Relaxed structures: P-421c Pd4Se(100) on Fd-3m Si(110)

2 cells of Pd4Se(100) on 3 of Si(110), with [010] along [001]; the film is strained by +3.4% and +1.5% in the plane and −2.5% along its normal. The learned potential PET-MAD placed the film on the substrate, for up to three pairs of terminations. DFT then relaxed up to 6 Å on each side of the interface, with the rest of the substrate held and the rest of the film rigid, and the same atoms of each slab alone.

The interface (6 H, 40 Pd, 10 Se and 72 Si atoms), relaxed in r2SCAN+rVV10:
128
Lattice="0 5.431 0 -11.5209 0 0 0 0 50.4" pbc="T T F"
H -11.513 2.223 7.466
H -7.673 2.223 7.466
H -3.832 2.223 7.466
H -9.589 4.58 7.466
H -5.749 4.58 7.466
H -1.909 4.58 7.466
Si -9.593 0.02 8.682
Si -5.753 0.02 8.682
Si -1.913 0.02 8.682
Si -11.513 1.355 8.683
Si -7.672 1.355 8.683
Si -3.832 1.355 8.683
Si -11.515 2.723 10.582
Si -7.675 2.723 10.582
Si -3.834 2.723 10.582
Si -9.594 4.077 10.581
Si -5.754 4.077 10.581
Si -1.914 4.077 10.581
Si -9.599 0.004 12.496
Si -5.758 0.004 12.496
Si -1.918 0.004 12.496
Si -11.517 1.359 12.495
Si -7.677 1.359 12.495
Si -3.836 1.359 12.495
Si -7.681 2.716 14.41
Si -3.84 2.716 14.41
Si 0 2.716 14.41
Si -9.601 4.073 14.41
Si -5.76 4.073 14.41
Si -1.92 4.073 14.41
Si -9.601 0 16.33
Si -5.76 0 16.33
Si -1.92 0 16.33
Si -7.681 1.358 16.33
Si -3.84 1.358 16.33
Si 0 1.358 16.33
Si -7.681 2.716 18.25
Si -3.84 2.716 18.25
Si 0 2.716 18.25
Si -9.601 4.073 18.25
Si -5.76 4.073 18.25
Si -1.92 4.073 18.25
Si -9.601 0 20.17
Si -5.76 0 20.17
Si -1.92 0 20.17
Si -7.681 1.358 20.17
Si -3.84 1.358 20.17
Si 0 1.358 20.17
Si -7.681 2.716 22.09
Si -3.84 2.716 22.09
Si 0 2.716 22.09
Si -9.601 4.073 22.09
Si -5.76 4.073 22.09
Si -1.92 4.073 22.09
Si -9.601 0 24.01
Si -5.76 0 24.01
Si -1.92 0 24.01
Si -7.681 1.358 24.01
Si -3.84 1.358 24.01
Si 0 1.358 24.01
Si -11.486 2.702 25.934
Si -7.706 2.744 25.904
Si -3.843 2.743 25.883
Si -1.896 4.024 25.867
Si -9.616 4.104 25.992
Si -5.765 4.079 25.957
Si -1.917 5.404 27.72
Si -7.713 1.338 27.76
Si -3.806 1.373 27.753
Si -5.75 0.039 27.871
Si -0.006 1.343 27.862
Si -9.606 5.357 28.026
Si -7.916 2.361 29.816
Si -3.232 2.365 29.796
Si -1.896 4.361 29.822
Si -0.413 2.253 30.017
Si -5.697 4.972 30.189
Si -8.933 4.418 30.262
Pd -11.101 5.267 30.348
Pd -2.012 0.863 31.215
Pd -4.818 1.476 31.233
Pd -7.51 0.632 31.304
Pd -9.909 2.254 31.267
Pd -3.855 4.152 31.312
Pd -6.719 3.382 31.569
Pd -0.876 3.488 31.994
Pd -9.361 4.63 32.635
Pd -0.136 0.545 33.252
Pd -5.649 5.413 33.302
Se -2.38 1.804 33.487
Se -7.91 1.098 33.774
Pd -4.64 2.575 33.863
Pd -2.89 4.9 33.857
Pd -9.884 2.463 34.146
Pd -7.222 3.334 34.362
Pd -0.957 3.158 34.755
Se -10.585 4.653 35.21
Se -4.846 4.551 35.415
Pd -6.851 0.56 35.946
Pd -1.066 0.548 35.982
Pd -9.725 1.14 36.503
Pd -3.964 1.14 36.503
Pd -8.643 3.861 36.679
Pd -2.883 3.861 36.679
Pd -5.77 3.322 37.214
Pd -0.01 3.322 37.214
Se -7.753 1.863 37.873
Se -1.993 1.863 37.873
Pd -5.763 0.413 38.576
Pd -0.003 0.413 38.576
Pd -8.595 5.31 39.078
Pd -2.834 5.31 39.078
Pd -9.727 2.632 39.197
Pd -3.966 2.632 39.197
Pd -6.822 3.066 39.738
Pd -1.062 3.066 39.738
Se -10.576 4.619 40.481
Se -4.815 4.619 40.481
Pd -6.756 0.487 41.285
Pd -0.996 0.487 41.285
Pd -9.572 1.161 41.567
Pd -3.812 1.161 41.567
Pd -8.604 3.833 41.763
Pd -2.843 3.833 41.763
Pd -11.49 3.094 42.182
Pd -5.729 3.094 42.182
Se -7.728 1.928 42.985
Se -1.968 1.928 42.985

The strained slab of P-421c Pd4Se(100) alone (40 Pd and 10 Se atoms), relaxed in r2SCAN+rVV10:
50
Lattice="0 5.431 0 -11.5209 0 0 0 0 25.6" pbc="T T F"
Pd -5.781 5.14 6.811
Pd -1.159 0.304 7.413
Pd -10.008 1.254 7.528
Pd -3.613 1.313 7.618
Se -7.615 1.053 7.66
Se -1.461 2.687 7.714
Pd -3.458 4.067 7.681
Pd -8.249 3.668 7.811
Pd -5.807 2.681 7.921
Pd -10.903 3.853 8.102
Pd -5.659 0.383 9.378
Pd -8.536 0.097 9.74
Pd -11.422 0.669 9.679
Pd -2.799 5.413 9.913
Pd -9.509 2.612 10.07
Pd -3.939 2.565 10.05
Pd -1.194 3.062 10.224
Pd -6.852 3.196 10.408
Se -10.623 4.437 11.174
Se -4.854 4.48 11.18
Pd -6.84 0.614 11.831
Pd -1.134 0.496 11.966
Pd -9.748 1.085 12.351
Pd -3.988 1.085 12.351
Pd -8.667 3.806 12.527
Pd -2.906 3.806 12.527
Pd -5.793 3.267 13.062
Pd -0.033 3.267 13.062
Se -7.777 1.808 13.721
Se -2.016 1.808 13.721
Pd -5.787 0.358 14.424
Pd -0.026 0.358 14.424
Pd -8.619 5.255 14.926
Pd -2.858 5.255 14.926
Pd -9.75 2.577 15.044
Pd -3.99 2.577 15.044
Pd -6.846 3.01 15.586
Pd -1.085 3.01 15.586
Se -10.599 4.564 16.329
Se -4.839 4.564 16.329
Pd -6.78 0.432 17.133
Pd -1.019 0.432 17.133
Pd -9.596 1.105 17.415
Pd -3.835 1.105 17.415
Pd -8.627 3.778 17.611
Pd -2.867 3.778 17.611
Pd -11.514 3.039 18.03
Pd -5.753 3.039 18.03
Se -7.752 1.873 18.833
Se -1.991 1.873 18.833
